Relaxed crystal structures

Sr2Ag3Al (Cm), relaxed in r2SCAN:
{"group": "Cm", "cell": {"a": 11.092, "b": 4.797, "c": 7.837, "beta": 133.16}, "sites": [["Sr", "2a", 0, 0, 0], ["Sr", "2a", 0.1038, 0, 0.6079], ["Ag", "2a", 0.3764, 0, 0.5669], ["Ag", "2a", 0.405, 0, 0.2058], ["Ag", "2a", 0.7129, 0, 0.0376], ["Al", "2a", 0.7243, 0, 0.405]]}

RbAg3Al2 (Cmcm), relaxed in r2SCAN:
{"group": "Cmcm", "cell": {"a": 11.581, "b": 8.687, "c": 5.484}, "sites": [["Rb", "4c", 0, 0.1516, 0.25], ["Ag", "4c", 0, 0.5606, 0.25], ["Ag", "8g", 0.2127, 0.7664, 0.25], ["Al", "8e", 0.3028, 0, 0]]}

RbAg3Al2 (P6/mmm), relaxed in r2SCAN:
{"group": "P6/mmm", "cell": {"a": 6.021, "c": 4.193}, "sites": [["Rb", "1a", 0, 0, 0], ["Al", "2c", "1/3", "2/3", 0], ["Ag", "3g", 0.5, 0, 0.5]]}

Cu2Al (Cmcm), relaxed in r2SCAN:
{"group": "Cmcm", "cell": {"a": 7.924, "b": 4.391, "c": 4.235}, "sites": [["Cu", "8g", 0.1674, 0.1909, 0.25], ["Al", "4c", 0, 0.7008, 0.25]]}

Cu2Al (P63/mmc), relaxed in r2SCAN:
{"group": "P6_3/mmc", "cell": {"a": 4.135, "c": 5.023}, "sites": [["Cu", "2a", 0, 0, 0], ["Cu", "2d", "1/3", "2/3", 0.75], ["Al", "2c", "1/3", "2/3", 0.25]]}

KAg3Al2 (Cmcm), relaxed in r2SCAN:
{"group": "Cmcm", "cell": {"a": 11.227, "b": 8.734, "c": 5.462}, "sites": [["K", "4c", 0, 0.1636, 0.25], ["Ag", "4c", 0, 0.5608, 0.25], ["Ag", "8g", 0.2086, 0.7665, 0.25], ["Al", "8e", 0.2964, 0, 0]]}

Cu3Zn2Al (Cmmm), relaxed in r2SCAN:
{"group": "Cmmm", "cell": {"a": 4.14, "b": 12.398, "c": 2.936}, "sites": [["Cu", "2a", 0, 0, 0], ["Cu", "4i", 0, 0.334, 0], ["Zn", "4j", 0, 0.1673, 0.5], ["Al", "2c", 0.5, 0, 0.5]]}

Ca2Au7Al3 (P2/m), relaxed in r2SCAN:
{"group": "P2/m", "cell": {"a": 5.732, "b": 4.436, "c": 9.22, "beta": 90.35}, "sites": [["Ca", "2m", 0.2342, 0, 0.7557], ["Au", "1b", 0, 0.5, 0], ["Au", "1e", 0.5, 0.5, 0], ["Au", "1f", 0, 0.5, 0.5], ["Au", "2m", 0.2562, 0, 0.1011], ["Au", "2m", 0.2881, 0, 0.4118], ["Al", "1h", 0.5, 0.5, 0.5], ["Al", "2n", 0.2386, 0.5, 0.2486]]}

Ca2Au7Al3 (P-6m2), relaxed in r2SCAN:
{"group": "P-6m2", "cell": {"a": 5.754, "c": 8.341}, "sites": [["Ca", "1a", 0, 0, 0], ["Ca", "1b", 0, 0, 0.5], ["Al", "1c", "1/3", "2/3", 0], ["Al", "1e", "2/3", "1/3", 0], ["Al", "1d", "1/3", "2/3", 0.5], ["Au", "1f", "2/3", "1/3", 0.5], ["Au", "6n", 0.4981, 0.5019, 0.2376]]}

Cu2Al (I4/mmm), relaxed in r2SCAN:
{"group": "I4/mmm", "cell": {"a": 2.999, "c": 8.176}, "sites": [["Al", "2a", 0, 0, 0], ["Cu", "4e", 0, 0, 0.3326]]}
